Relaxed structures from a DFT study of an As dangling bond (backed by one Al, one Ga and one In) near the interface of Al2O3 on As-terminated In0.5Ga0.5As(001)

They can include metastable forms and reference structures, such as a clean host or a free molecule. Learned potentials proposed many of the starting structures, and made any amorphous part.

A reaction's end (Al58As56Ga24H6In24O81), relaxed in HSE06:
249
Lattice="11.849 0 0 0 11.7451 0 -0.5169 -0.4714 31.2563" pbc="T T T"
As 0.932 0.76 0.229
As 7.92 2.047 0.23
As 4.13 4.723 0.191
As 8.159 7.794 0.289
As 10.679 4.89 0.417
H 5.205 5.786 0.356
As 0.686 6.546 0.495
As 3.472 9.373 0.64
As 9.62 9.745 0.654
In 5.807 8.753 1.548
In 11.815 2.789 1.56
Ga 2.674 11.51 1.599
In 5.733 2.986 1.693
Ga 8.523 0.027 1.758
Ga 2.633 5.743 1.901
Ga 9.053 6.001 1.906
In 11.718 8.661 1.88
As 4.128 1.343 3.017
As 10.092 1.422 3.105
As 7.41 4.453 3.12
As 4.205 7.221 3.172
As 7.254 10.199 3.216
As 1.419 4.147 3.298
As 1.417 10.177 3.303
As 10.188 7.35 3.542
In 5.668 -0.047 4.649
Ga 8.701 2.862 4.586
Ga 2.857 2.758 4.68
In 5.728 5.751 4.692
Ga 2.823 8.67 4.673
In 11.598 11.656 4.663
In 11.74 5.675 4.792
Ga 8.661 8.791 4.782
As 1.425 1.327 6.13
As 7.329 1.394 6.088
As 4.141 10.183 6.147
As 4.184 4.239 6.166
As 10.038 4.263 6.166
As 1.468 7.22 6.175
As 7.293 7.258 6.167
As 10.057 10.223 6.209
Ga 8.678 -0.052 7.612
In 11.684 2.808 7.605
Ga 2.807 5.733 7.61
Ga 8.682 5.783 7.61
In 11.675 8.69 7.619
Ga 2.767 11.617 7.629
In 5.771 2.804 7.652
In 5.727 8.733 7.651
As 4.152 1.334 9.104
As 10.072 1.366 9.078
As 1.412 4.3 9.074
As 7.329 4.323 9.104
As 4.144 7.209 9.077
As 10.053 7.237 9.089
As 1.409 10.158 9.107
As 7.336 10.214 9.092
Ga 2.781 2.833 10.535
Ga 8.723 2.85 10.527
In 11.628 5.734 10.548
Ga 2.771 8.648 10.548
In 5.756 -0.104 10.609
In 11.654 -0.106 10.556
In 5.704 5.764 10.586
Ga 8.696 8.738 10.561
As 1.38 1.412 11.995
As 7.362 1.434 12.025
As 1.36 7.198 12.009
As 7.301 7.258 12.012
As 4.184 10.079 11.996
As 10.079 4.24 12.052
As 4.127 4.269 12.064
As 10.08 10.191 12.051
Ga 2.79 -0.128 13.304
Ga 8.652 5.739 13.407
Ga 8.756 0.007 13.487
Ga 2.67 5.7 13.488
In -0.19 8.68 13.514
In -0.172 2.818 13.603
In 5.79 2.866 13.561
In 5.747 8.667 13.601
As 4.132 1.276 14.794
As 1.424 10.276 14.819
As 4.006 7.146 14.94
As 9.967 7.168 14.876
As 7.399 10.298 14.895
As 10.124 1.369 15.147
As 1.374 4.279 15.143
As 7.307 4.447 15.058
Ga 8.778 8.809 16.313
Ga 2.842 8.887 16.282
In 5.614 -0.174 16.369
Ga 2.768 2.556 16.409
Ga 8.692 2.959 16.469
In 11.515 5.814 16.488
In -0.09 -0.203 16.605
In 5.505 5.743 16.578
As 0.734 8.008 17.493
As 6.568 7.997 17.506
H 8.416 0.35 17.726
As 2.121 0.601 17.78
As 7.308 1.387 17.756
As 4.557 3.531 17.756
As 10.639 9.501 17.913
As 4.675 9.627 17.864
As 9.977 4.527 18.239
H 1.058 7.718 18.944
Al 2.992 3.961 19.439
O 9.573 -0.224 19.736
O 1.391 4.67 19.748
O 6.861 5.913 19.822
Al -0.183 3.755 19.858
Al 6.896 7.856 19.903
O -0.027 1.968 19.958
Al 8.615 5.726 19.97
Al 1.548 1.061 20.077
Al 7.444 1.754 20.185
O 6.919 9.625 20.191
O 4.49 0.363 20.316
O 8.755 7.499 20.393
Al 10.377 1.062 20.495
O 9.111 2.348 20.515
Al 8.305 10.685 20.511
O 3.804 5.174 20.557
Al 5.597 10.829 20.607
O 2.727 2.509 20.659
O 6.076 2.802 20.704
Al 4.48 1.972 20.761
O 7.095 0.178 20.934
Al 5.457 5.759 20.87
Al 2.114 5.849 21.039
O 5.432 7.523 21.082
O 1.103 -0.116 21.272
O 2.615 7.529 21.4
O 11.127 3.876 21.581
O 8.723 4.97 21.596
O 0.375 6.394 21.591
Al 9.813 8.26 21.657
O -0.335 8.893 21.839
O 9.11 9.89 21.871
Al 9.316 3.334 22.008
Al 4.122 8.327 22.004
O 4.711 10.044 22.006
O 10.474 0.749 22.272
O 6.223 5.135 22.397
Al 1.06 7.859 22.377
Al 0.617 10.406 22.359
O 4.398 2.662 22.494
Al 6.161 3.335 22.455
O 1.971 4.769 22.493
O 7.775 2.558 22.639
Al 0.173 4.993 22.62
Al 2.693 3.2 22.718
Al 7.904 5.901 22.914
O 9.242 7.179 22.98
O 1.902 9.405 23.021
Al 9.707 10.861 23.217
Al 11.395 1.852 23.319
O 1.219 2.432 23.287
Al 4.77 10.983 23.571
O 5.87 0.752 23.747
O 10.086 3.007 23.66
O 4.079 7.728 23.708
O 11.381 10.735 23.812
O 8.444 0.032 24.011
Al 7.446 1.493 24.013
O 3.517 0.517 24.106
O 1.214 7.303 24.074
O 7.06 7.043 24.238
O 6.1 3.158 24.306
O 11.423 5.18 24.304
Al 4.613 1.946 24.426
O 8.299 4.858 24.373
O 6.102 10.01 24.362
Al 2.553 8.573 24.548
O 9.016 9.444 24.511
O 3.198 3.299 24.596
Al 8.776 7.723 24.619
Al 5.361 7.182 24.778
O 3.739 9.971 24.838
Al 9.942 4.294 24.884
Al 7.681 10.454 24.948
O -0.043 1.4 24.989
Al 6.656 4.645 25.089
Al 1.508 2.394 25.188
O 5.08 5.476 25.251
Al 0.795 6.093 25.307
Al -0.149 -0.279 25.388
Al 2.999 -0.294 25.658
O 7.869 1.67 25.805
Al 3.564 4.613 25.788
O 2.451 5.906 25.925
O 1.333 10.745 25.931
O 9.551 6.989 25.952
Al 5.291 9.843 25.981
O 0.955 3.686 26.215
O 2.437 1.304 26.261
O 4.914 1.988 26.251
O 5.303 8.085 26.31
O 2.203 8.441 26.305
O 9.839 3.453 26.43
O 10.307 0.052 26.474
Al 9.496 1.668 26.594
O 7.082 10.245 26.582
O 6.801 4.111 26.737
Al 6.528 2.35 26.751
O 0.278 6.712 26.89
O 4.393 11.112 26.86
Al 10.571 7.549 27.237
O 11.124 9.251 27.26
Al 1.115 9.556 27.335
O 3.451 3.853 27.426
Al 3.469 2.036 27.518
Al 2.121 6.987 27.459
Al 1.088 3.659 27.952
Al 5.181 7.614 28.046
Al 10.605 10.825 27.977
O 3.806 6.525 28.234
Al 7.666 10.018 28.246
Al 9.67 3.714 28.278
Al 6.73 4.848 28.341
O 9.346 1.941 28.358
O 6.87 2.034 28.418
O 8.377 8.466 28.38
O 0.44 11.124 28.373
O 6.56 6.581 28.452
O 1.825 2.127 28.596
O 1.76 8.449 28.647
Al 4.726 11.217 28.624
O 11.331 4.099 28.664
O 8.444 4.917 28.739
O 1.655 5.288 28.693
O 9.023 11.12 28.695
O 10.326 6.756 28.827
O 4.683 9.157 28.77
O 4.422 1.332 28.879
Al 3.582 4.886 28.948
O 6.522 11.177 28.989
Al 8.425 6.865 29.104
Al 7.968 0.808 29.186
O 5.365 4.083 29.152
O 2.955 11.036 29.168
Al 1.533 0.459 29.337
Al -0.113 5.719 29.351
Al 3.042 9.277 29.576
Al 5.628 2.353 29.677
H 9.507 9.496 30.48
H 7.274 4.269 31.139
H 6.728 4.785 31.129

A reaction's end (Al58As56Ga24H6In24O81), relaxed in HSE06:
249
Lattice="11.849 0 0 0 11.7451 0 -0.5169 -0.4714 31.2563" pbc="T T T"
As 0.945 0.744 0.233
As 7.933 2.03 0.236
As 4.144 4.708 0.195
As 8.172 7.779 0.293
As 10.694 4.876 0.421
H 5.219 5.772 0.361
As 0.701 6.532 0.499
As 3.487 9.358 0.644
As 9.633 9.73 0.658
In -0.02 2.774 1.563
In 5.822 8.739 1.553
Ga 2.687 11.495 1.603
In 5.747 2.971 1.697
Ga 8.538 0.012 1.764
Ga 2.647 5.729 1.905
Ga 9.068 5.985 1.909
In 11.732 8.647 1.884
As 4.142 1.328 3.021
As 10.107 1.407 3.11
As 7.425 4.437 3.124
As 4.219 7.205 3.176
As 7.269 10.184 3.221
As 1.434 4.132 3.301
As 1.431 10.162 3.307
As 10.202 7.335 3.546
Ga 8.715 2.847 4.59
In 5.682 -0.062 4.653
Ga 2.871 2.742 4.684
In 5.743 5.735 4.695
Ga 2.838 8.655 4.677
In 11.613 11.641 4.668
In 11.754 5.66 4.796
Ga 8.676 8.776 4.786
As 1.44 1.312 6.134
As 7.344 1.379 6.092
As 4.199 4.223 6.169
As 10.052 4.248 6.17
As 1.482 7.205 6.179
As 7.308 7.243 6.171
As 4.155 10.168 6.151
As 10.071 10.207 6.214
Ga 8.693 -0.067 7.616
In 11.698 2.793 7.609
Ga 2.821 5.718 7.614
Ga 8.696 5.767 7.614
In 11.69 8.675 7.624
Ga 2.781 11.602 7.633
In 5.785 2.788 7.656
In 5.741 8.717 7.655
As 4.167 1.319 9.108
As 10.086 1.351 9.082
As 1.426 4.284 9.078
As 7.343 4.308 9.108
As 4.158 7.194 9.081
As 10.068 7.221 9.093
As 1.424 10.143 9.111
As 7.351 10.199 9.096
Ga 2.796 2.818 10.54
Ga 8.737 2.835 10.531
In 5.77 -0.12 10.613
In 11.668 -0.122 10.56
In 5.718 5.749 10.59
In 11.642 5.718 10.553
Ga 2.785 8.633 10.552
Ga 8.71 8.723 10.565
As 1.394 1.397 11.999
As 7.377 1.419 12.029
As 1.375 7.183 12.014
As 7.315 7.243 12.016
As 4.198 10.064 12
As 10.093 4.226 12.056
As 4.141 4.254 12.068
As 10.094 10.176 12.056
Ga 2.804 -0.143 13.308
Ga 8.666 5.724 13.412
Ga 8.77 -0.008 13.491
Ga 2.684 5.685 13.492
In -0.176 8.665 13.518
In -0.158 2.803 13.608
In 5.804 2.851 13.565
In 5.761 8.652 13.605
As 4.146 1.262 14.798
As 1.438 10.261 14.824
As 4.02 7.131 14.945
As 9.981 7.153 14.881
As 7.414 10.283 14.9
As 1.388 4.265 15.147
As 7.321 4.432 15.063
As 10.138 1.354 15.151
Ga 8.792 8.795 16.317
Ga 2.856 8.872 16.287
In 5.628 -0.188 16.373
Ga 2.782 2.542 16.413
Ga 8.706 2.945 16.473
In 11.529 5.799 16.492
In -0.076 -0.218 16.609
In 5.52 5.728 16.583
As 0.748 7.994 17.497
As 6.582 7.983 17.511
H 8.429 0.336 17.731
As 2.135 0.587 17.785
As 7.321 1.373 17.761
As 4.571 3.517 17.76
As 10.653 9.487 17.918
As 4.689 9.612 17.868
As 9.991 4.513 18.244
H 1.072 7.703 18.948
Al 3.006 3.947 19.444
O 9.586 -0.238 19.74
O 1.405 4.657 19.752
O 6.874 5.899 19.826
Al -0.169 3.742 19.863
Al 6.91 7.843 19.907
O -0.014 1.954 19.962
Al 8.629 5.712 19.974
Al 1.561 1.048 20.081
Al 7.457 1.74 20.19
O 6.933 9.612 20.196
O 4.504 0.349 20.32
O 8.769 7.485 20.397
Al 10.39 1.048 20.499
O 9.124 2.334 20.52
Al 8.318 10.671 20.516
O 3.817 5.161 20.561
Al 5.611 10.815 20.612
O 2.74 2.496 20.664
O 6.089 2.788 20.708
Al 4.494 1.958 20.766
O 7.109 0.164 20.939
Al 5.47 5.745 20.875
Al 2.127 5.835 21.043
O 5.445 7.51 21.086
O 1.117 -0.129 21.276
O 2.628 7.515 21.404
O 11.141 3.862 21.586
O 8.737 4.956 21.6
O 0.388 6.38 21.596
Al 9.826 8.247 21.662
O -0.321 8.879 21.844
O 9.124 9.876 21.875
Al 9.329 3.32 22.012
Al 4.135 8.314 22.008
O 4.725 10.031 22.011
O 10.488 0.736 22.276
O 6.237 5.122 22.401
Al 1.074 7.846 22.382
Al 0.631 10.393 22.364
O 4.412 2.648 22.499
Al 6.174 3.321 22.46
O 1.985 4.756 22.497
O 7.789 2.545 22.644
Al 0.187 4.979 22.625
Al 2.707 3.187 22.723
Al 7.917 5.887 22.918
O 9.255 7.166 22.984
O 1.915 9.391 23.025
Al 9.72 10.848 23.222
Al 11.409 1.839 23.323
O 1.233 2.419 23.291
Al 4.783 10.97 23.576
O 10.099 2.994 23.664
O 4.093 7.714 23.713
O 5.883 0.739 23.752
O 11.395 10.721 23.817
O 8.458 0.018 24.016
Al 7.46 1.479 24.017
O 3.531 0.504 24.111
O 1.228 7.289 24.078
O 7.074 7.029 24.242
O 6.114 3.145 24.31
O 11.437 5.166 24.308
Al 4.627 1.933 24.43
O 8.312 4.845 24.378
O 6.116 9.997 24.367
O 9.03 9.431 24.516
O 3.211 3.285 24.6
Al 8.789 7.709 24.623
Al 2.567 8.56 24.553
Al 5.374 7.169 24.783
O 3.752 9.958 24.842
Al 9.956 4.28 24.888
O -0.029 1.386 24.993
Al 7.694 10.441 24.952
Al 6.67 4.632 25.093
Al 1.522 2.38 25.192
O 5.094 5.463 25.255
Al 0.808 6.08 25.312
Al -0.135 -0.293 25.393
Al 3.012 -0.308 25.662
O 7.883 1.657 25.809
Al 3.578 4.599 25.792
O 2.464 5.892 25.93
O 1.346 10.732 25.936
O 9.564 6.976 25.956
Al 5.305 9.83 25.985
O 0.969 3.672 26.219
O 2.45 1.291 26.266
O 4.928 1.975 26.256
O 5.316 8.072 26.314
O 2.217 8.427 26.309
O 9.853 3.439 26.434
O 10.32 0.039 26.479
Al 9.51 1.655 26.598
O 7.096 10.231 26.587
O 6.814 4.098 26.742
Al 6.542 2.337 26.756
O 0.291 6.699 26.895
O 4.406 11.098 26.865
Al 10.585 7.536 27.241
O 11.138 9.237 27.264
Al 1.129 9.543 27.339
O 3.465 3.84 27.43
Al 3.482 2.023 27.523
Al 2.135 6.973 27.464
Al 1.102 3.646 27.957
Al 5.195 7.601 28.05
Al 10.619 10.812 27.982
O 3.82 6.511 28.239
Al 7.68 10.004 28.25
Al 9.684 3.7 28.282
Al 6.744 4.836 28.345
O 9.361 1.927 28.362
O 6.885 2.022 28.423
O 8.391 8.453 28.384
O 0.455 11.111 28.378
O 6.574 6.569 28.456
O 1.839 2.113 28.601
Al 4.74 11.204 28.629
O 11.345 4.086 28.668
O 8.458 4.904 28.744
O 1.669 5.275 28.697
O 1.774 8.435 28.651
O 9.037 11.107 28.7
O 10.34 6.743 28.831
O 4.697 9.144 28.774
O 4.437 1.319 28.883
Al 3.596 4.872 28.952
O 6.536 11.164 28.993
Al 8.439 6.852 29.109
Al 7.981 0.795 29.19
O 5.379 4.071 29.156
O 2.969 11.023 29.173
Al 1.546 0.446 29.342
Al -0.099 5.706 29.355
Al 3.055 9.264 29.58
Al 5.642 2.34 29.682
H 9.521 9.483 30.484
H 7.286 4.252 31.136
H 6.739 4.768 31.132
